Relaxed structures: P-3c1 Mg4Ta2O9(0001) on P63mc MgTe(10-10)

3 cells of Mg4Ta2O9(0001) on 2 of MgTe(10-10), with [1-100] along [1-21-3]; the film is strained by +2.4% and −3.5% in the plane and +0.6% along its normal. The learned potential PET-MAD placed the film on the substrate, for up to three pairs of terminations. DFT then relaxed up to 6 Å on each side of the interface, with the rest of the substrate held and the rest of the film rigid, and the same atoms of each slab alone.

The interface (56 Mg, 81 O, 18 Ta and 20 Te atoms), relaxed in r2SCAN+rVV10:
175
Lattice="4.5544 7.4361 0 -4.5544 7.4361 0 0 0 51.84" pbc="T T F"
Te -0.002 4.424 6.587
Te -0.002 11.861 6.587
Mg 0.001 6.939 7.446
Mg 0.001 14.375 7.446
Mg -2.278 3.749 8.009
Mg 2.276 3.749 8.009
Te -2.275 8.317 8.144
Te 2.28 8.317 8.144
Te -2.277 4.636 10.714
Te 2.277 4.636 10.714
Mg -2.279 7.42 10.805
Mg 2.276 7.42 10.805
Te 0 0.947 12.059
Mg 0 3.738 12.059
Te 0 8.383 12.059
Mg 0 11.174 12.059
Mg 0 0.02 14.688
Te 0 4.665 14.688
Mg 0 7.456 14.688
Te 0 12.101 14.688
Mg -2.277 3.738 16.003
Mg 2.277 3.738 16.003
Te -2.277 8.383 16.003
Te 2.277 8.383 16.003
Te -2.277 4.665 18.633
Te 2.277 4.665 18.633
Mg -2.277 7.456 18.633
Mg 2.277 7.456 18.633
Te 0.005 1.103 19.665
Te 0.012 8.459 19.787
Mg -0.025 3.859 20.113
Mg 0.003 11.267 20.081
Mg 4.406 7.376 22.106
Mg 0.14 7.351 22.305
Te -0.152 12.137 22.828
Te -0.189 4.619 22.895
Te -2.294 8.444 23.131
Te 2.329 8.468 23.424
Mg -2.868 5.904 24.706
Mg 1.65 3.336 24.782
Mg 3.074 6.162 25.102
Mg -1.516 3.202 25.211
Mg -1.318 8.325 25.651
O -1.446 11.574 26.01
O 1.579 11.735 26.048
O 0.269 14.143 25.972
O 0.237 4.083 26.097
O -1.433 6.466 26.148
O 1.578 6.662 26.259
O 0.252 9.195 26.254
O -2.948 9.268 26.268
O 3.191 9.118 26.38
Ta 0.082 10.907 26.933
Ta 0.13 0.848 27.038
Ta 0.156 5.742 26.991
Mg 1.669 8.319 27.526
Mg 1.695 3.289 27.714
Mg -2.784 5.779 27.66
O 0.158 12.293 28.448
O -1.129 5.062 28.498
O 1.46 5.068 28.503
O 0.14 7.277 28.476
O -3.065 7.55 28.493
O 3.433 7.56 28.492
O -1.141 10.095 28.476
O 1.451 10.104 28.481
O 0.197 2.33 28.564
Mg -1.387 3.296 29.34
Mg -1.374 8.289 29.342
Mg 3.163 5.799 29.351
Ta 0.204 0.873 30.015
Ta 0.2 5.83 30
Ta 0.216 10.773 29.98
O 0.05 4.144 30.832
O 1.77 6.521 30.819
O -1.257 6.733 30.815
O -2.784 8.999 30.819
O 0.05 9.101 30.832
O 3.297 9.212 30.815
O 1.771 11.478 30.819
O -1.257 11.69 30.815
O 0.05 14.059 30.832
Mg 1.698 3.343 31.78
Mg -2.856 5.822 31.78
Mg 1.698 8.301 31.78
Mg -1.319 3.317 32.228
Mg 3.235 5.795 32.228
Mg -1.319 8.274 32.228
O 0.33 2.516 33.174
O 1.635 4.885 33.193
O -1.392 5.097 33.19
O -2.919 7.364 33.193
O 0.33 7.473 33.174
O 3.163 7.575 33.19
O 1.635 9.843 33.193
O -1.392 10.054 33.19
O 0.33 12.43 33.174
Ta 0.172 0.835 34.01
Ta 0.172 5.792 34.01
Ta 0.172 10.75 34.01
Mg 1.746 3.344 34.673
Mg -2.808 5.823 34.673
Mg 1.746 8.301 34.673
O 0.186 4.333 35.514
O -1.102 6.526 35.51
O 1.488 6.518 35.52
O -3.067 8.997 35.52
O 3.452 9.005 35.51
O 0.186 9.29 35.514
O -1.102 11.484 35.51
O 1.488 11.476 35.52
O 0.186 14.248 35.514
Mg -1.365 3.344 36.361
Mg 3.189 5.822 36.361
Mg -1.365 8.301 36.361
Ta 0.208 0.835 37.019
Ta 0.208 5.793 37.019
Ta 0.208 10.75 37.019
O -1.263 4.893 37.834
O 1.768 5.089 37.842
O 3.291 7.371 37.834
O -2.787 7.567 37.842
O -1.263 9.85 37.834
O 1.768 10.046 37.842
O 0.059 2.517 37.856
O 0.059 7.475 37.856
O 0.059 12.432 37.856
Mg 1.698 3.317 38.809
Mg -2.856 5.795 38.809
Mg 1.698 8.274 38.809
Mg -1.318 3.344 39.247
Mg 3.236 5.823 39.247
Mg -1.318 8.302 39.247
O 0.317 4.142 40.203
O -1.389 6.528 40.215
O 1.642 6.725 40.218
O 3.166 9.007 40.215
O 0.317 9.1 40.203
O -2.913 9.204 40.218
O -1.389 11.486 40.215
O 1.642 11.682 40.218
O 0.317 14.057 40.203
Ta 0.174 0.87 41.043
Ta 0.174 5.827 41.043
Ta 0.174 10.784 41.043
Mg 1.757 3.321 41.664
Mg -2.797 5.8 41.664
Mg 1.757 8.278 41.664
O 0.205 2.346 42.534
O -1.109 5.09 42.535
O 1.515 5.089 42.548
O 0.205 7.304 42.534
O -3.039 7.568 42.548
O 3.445 7.569 42.535
O -1.109 10.048 42.535
O 1.515 10.046 42.548
O 0.205 12.261 42.534
Mg -1.342 3.336 43.5
Mg 3.213 5.815 43.5
Mg -1.342 8.293 43.5
Ta 0.227 0.877 44.026
Ta 0.227 5.835 44.026
Ta 0.227 10.792 44.026
O 0.085 4.174 44.875
O 1.755 6.521 44.875
O -1.2 6.73 44.854
O -2.8 9 44.875
O 0.085 9.131 44.875
O 3.354 9.208 44.854
O 1.755 11.479 44.875
O -1.2 11.687 44.854
O 0.086 14.088 44.875
Mg 1.749 3.395 45.277
Mg -2.805 5.873 45.277
Mg 1.749 8.352 45.277

The strained slab of P-3c1 Mg4Ta2O9(0001) alone (36 Mg, 81 O and 18 Ta atoms), relaxed in r2SCAN+rVV10:
135
Lattice="4.5544 7.4361 0 -4.5544 7.4361 0 0 0 33.6" pbc="T T F"
Mg -1.384 3.383 7.078
Mg 3.17 5.861 7.078
Mg -1.384 8.34 7.078
O 0.282 4.167 7.438
O -1.385 6.505 7.431
O 3.17 8.984 7.431
O 0.282 9.124 7.438
O -1.385 11.463 7.431
O 0.282 14.081 7.438
O 1.561 6.721 7.454
O -2.993 9.2 7.455
O 1.561 11.679 7.455
Ta 0.14 0.867 8.289
Ta 0.14 5.825 8.289
Ta 0.14 10.782 8.289
Mg 1.707 3.329 8.798
Mg -2.847 5.808 8.798
Mg 1.707 8.287 8.798
O 0.162 2.342 9.777
O -1.15 5.081 9.765
O 1.48 5.082 9.777
O 0.162 7.3 9.777
O -3.074 7.56 9.777
O 3.404 7.559 9.765
O -1.15 10.038 9.765
O 1.481 10.039 9.777
O 0.162 12.257 9.777
Mg -1.387 3.316 10.652
Mg 3.167 5.795 10.652
Mg -1.387 8.273 10.652
Ta 0.199 0.864 11.276
Ta 0.199 5.821 11.276
Ta 0.199 10.778 11.276
O 0.043 4.138 12.116
O 1.764 6.516 12.104
O -1.264 6.728 12.099
O -2.791 8.994 12.104
O 0.043 9.096 12.116
O 3.29 9.206 12.099
O 1.764 11.473 12.104
O -1.264 11.685 12.099
O 0.043 14.053 12.116
Mg 1.691 3.338 13.065
Mg -2.863 5.817 13.065
Mg 1.691 8.296 13.065
Mg -1.326 3.311 13.512
Mg 3.228 5.79 13.512
Mg -1.326 8.269 13.512
O 0.323 2.51 14.458
O 1.628 4.88 14.477
O -1.399 5.091 14.474
O -2.926 7.359 14.477
O 0.323 7.468 14.458
O 3.156 7.57 14.474
O 1.628 9.838 14.477
O -1.399 10.049 14.474
O 0.323 12.425 14.458
Ta 0.165 0.83 15.294
Ta 0.165 5.787 15.294
Ta 0.165 10.745 15.294
Mg 1.739 3.339 15.957
Mg -2.815 5.817 15.957
Mg 1.739 8.296 15.957
O 0.179 4.328 16.799
O -1.109 6.521 16.795
O 1.481 6.513 16.804
O -3.074 8.992 16.804
O 3.445 9 16.795
O 0.179 9.285 16.799
O -1.109 11.478 16.795
O 1.481 11.471 16.804
O 0.179 14.243 16.799
Mg -1.372 3.339 17.645
Mg 3.182 5.817 17.645
Mg -1.372 8.296 17.645
Ta 0.202 0.83 18.303
Ta 0.202 5.788 18.303
Ta 0.201 10.745 18.303
O 0.052 2.512 19.141
O -1.27 4.887 19.118
O 1.761 5.083 19.126
O 3.284 7.366 19.118
O 0.052 7.469 19.141
O -2.794 7.562 19.126
O -1.27 9.845 19.118
O 1.761 10.041 19.126
O 0.052 12.427 19.141
Mg 1.691 3.311 20.093
Mg -2.863 5.79 20.093
Mg 1.691 8.269 20.093
Mg -1.325 3.339 20.532
Mg 3.229 5.818 20.532
Mg -1.325 8.297 20.532
O 0.31 4.137 21.487
O -1.395 6.523 21.499
O 1.635 6.72 21.502
O 3.159 9.002 21.499
O 0.311 9.094 21.487
O -2.919 9.198 21.502
O -1.395 11.48 21.499
O 1.635 11.677 21.502
O 0.31 14.052 21.487
Ta 0.167 0.864 22.327
Ta 0.167 5.822 22.327
Ta 0.167 10.779 22.327
Mg 1.75 3.316 22.948
Mg -2.804 5.795 22.948
Mg 1.751 8.273 22.948
O 0.198 2.341 23.818
O -1.116 5.085 23.82
O 1.508 5.084 23.832
O 0.198 7.299 23.818
O -3.046 7.562 23.832
O 3.438 7.564 23.82
O -1.116 10.042 23.82
O 1.508 10.041 23.832
O 0.198 12.256 23.818
Mg -1.349 3.331 24.784
Mg 3.206 5.809 24.784
Mg -1.349 8.288 24.784
Ta 0.22 0.872 25.31
Ta 0.22 5.829 25.31
Ta 0.22 10.787 25.31
O -1.207 6.724 26.138
O 3.347 9.203 26.138
O -1.207 11.682 26.138
O 0.079 4.168 26.159
O 1.748 6.516 26.159
O -2.807 8.995 26.159
O 0.079 9.126 26.159
O 1.748 11.473 26.159
O 0.079 14.083 26.159
Mg 1.742 3.389 26.561
Mg -2.812 5.868 26.561
Mg 1.742 8.347 26.561
